Relaxed surfaces of CaSr3Bi4Fr4 (P-42m)

Miller indices refer to the conventional cell with roughly a = 8.1 Å, c = 9.0 Å. A slab's termination, or an adsorbate's site, needn't be the most stable one. Unless it was free, the lattice is the bulk crystal's, which may come from another functional.

A (001) slab (8 Bi, 2 Ca, 8 Fr and 6 Sr atoms), relaxed in r2SCAN+rVV10:
24
Lattice="8.0515 0 0 0 8.0515 0 0 0 32.4051" pbc="T T F"
Fr 1.966 1.966 8.369
Fr 6.085 6.085 8.369
Bi 6.089 1.962 9.897
Bi 1.962 6.089 9.897
Ca 0 0 11.692
Sr 4.026 0 11.682
Sr 0 4.026 11.682
Sr 4.026 4.026 11.67
Bi 1.967 1.967 13.435
Bi 6.084 6.084 13.435
Fr 6.049 2.003 15.01
Fr 2.003 6.049 15.01
Fr 2.003 2.003 17.395
Fr 6.049 6.049 17.395
Bi 6.084 1.967 18.97
Bi 1.967 6.084 18.97
Ca 0 0 20.713
Sr 4.026 0 20.723
Sr 0 4.026 20.723
Sr 4.026 4.026 20.735
Bi 1.962 1.962 22.508
Bi 6.089 6.089 22.508
Fr 6.085 1.966 24.036
Fr 1.966 6.085 24.036
